Relaxed structures from a DFT study of these cases:
- an inhibitor layer of 1,3-diisopropylimidazol-2-ylidene (bound by IiPr + H* → C9H17N2*) on methylated amorphous SiO2 (a model of SiOCH), with 2.8 Si-CH3 and 1.4 OH per nm²
- a full inhibitor layer of 1,3-diisopropylimidazol-2-ylidene (bound by IiPr + H* → C9H17N2*) on methylated amorphous SiO2 (a model of SiOCH), with 2.8 Si-CH3 and 1.4 OH per nm²

They can include metastable forms and reference structures, such as a clean host or a free molecule. Learned potentials proposed many of the starting structures, and made any amorphous part.

A slab (C4H20O56Si29), relaxed in r2SCAN+rVV10 with the first 34 atoms held:
109
Lattice="12.0481 0 0 -0.1842 12.0409 0 0 0 30" pbc="T T F"
H 6.495 8.504 6
H 1.397 2.37 6.221
H 5.891 4.253 6.189
H 11.44 11.547 6.235
O 0.269 11.591 6.618
O 0.771 2.226 6.933
O 8.161 3.645 7.092
H 10.633 4.226 7.212
Si 6.606 3.958 7.436
Si 6.571 8.685 7.449
Si 0.771 0.764 7.654
O 7.192 10.182 7.744
H 2.94 4.14 7.884
Si 9.444 3.98 8.027
O 5.941 2.668 8.148
O 7.549 7.546 8.092
O 5.076 8.57 8.086
O 2.237 0.405 8.21
O 6.488 5.182 8.481
O 9.145 0.083 8.704
O 11.695 0.874 8.784
O 9.067 5.368 8.81
O 3.884 10.753 8.875
O 9.703 2.679 8.951
Si 7.654 6.183 8.968
Si 7.948 10.878 9.001
Si 3.326 0.06 9.346
Si 10.2 1.178 9.301
Si 4.285 9.267 9.312
O 8.806 9.659 9.647
O 2.968 8.441 9.835
O 6.863 11.426 10.101
O 5.329 9.28 10.562
O 2.308 11.819 10.685
Si 3.014 4.297 9.331
O 3.01 5.892 9.469
O 4.473 1.163 9.663
Si 5.367 2.515 9.669
O 4.383 3.744 9.99
O 1.801 3.596 10.151
O 7.306 6.465 10.516
Si 2.849 7.024 10.581
O 6.539 2.629 10.806
O 10.324 1.085 10.904
Si 9.203 9.482 11.212
O 1.408 6.793 11.292
O 11.729 3.255 11.55
O 10.682 10.03 11.476
O 4.136 7.032 11.582
Si 1.3 3.315 11.668
O 9.019 7.97 11.72
Si 7.092 11.467 11.715
Si 10.468 2.327 11.933
O 9.043 3.152 11.876
Si 4.968 8.402 11.918
Si 7.577 2.414 12.037
Si 7.674 7.093 11.952
Si 2.009 0.295 12.132
O 7.928 0.847 12.065
O 8.181 10.356 12.097
O 1.97 1.928 12.217
O 0.319 11.831 12.338
O 6.409 7.968 12.517
O 1.69 4.574 12.643
O 5.862 11.259 12.742
Si 1.16 6.121 12.755
Si 11.436 10.602 12.781
O 3.971 9.248 12.866
O 8 5.964 13.034
O 0.275 9.351 13.284
O 2.738 11.62 13.264
O 10.763 1.803 13.42
O 11.701 6.126 13.359
O 7.066 2.765 13.535
H 9.209 3.89 13.746
O 1.935 7.171 13.743
O 10.415 11.235 13.891
Si 3.354 10.279 13.957
Si 1.135 8.476 14.347
Si 5.963 11.248 14.409
Si 10.305 0.692 14.506
O 9.161 4.279 14.629
Si 8.499 5.774 14.576
H 7.056 9.119 14.723
H 8.276 10.384 14.714
O 8.765 1.02 14.832
O 6.215 0.733 14.919
Si 7.366 1.872 14.907
Si 11.3 6.479 14.939
O 2.257 9.506 14.88
O 4.531 10.71 14.949
O 9.71 6.809 14.951
C 7.274 10.136 15.052
H 6.227 5.479 15.44
O 0.061 7.853 15.383
H 11.466 4.155 15.729
C 7.1 6.064 15.729
H 6.823 7.119 15.697
O 11.119 0.872 15.892
H 11.966 0.437 15.993
H 0.873 5.096 16.118
C 11.83 5.125 16.065
H 7.253 10.156 16.145
C 7.217 2.778 16.492
H 6.309 3.381 16.521
H 8.075 3.408 16.704
H 7.358 5.823 16.761
H 11.457 5.299 17.077
H 7.134 2.023 17.277
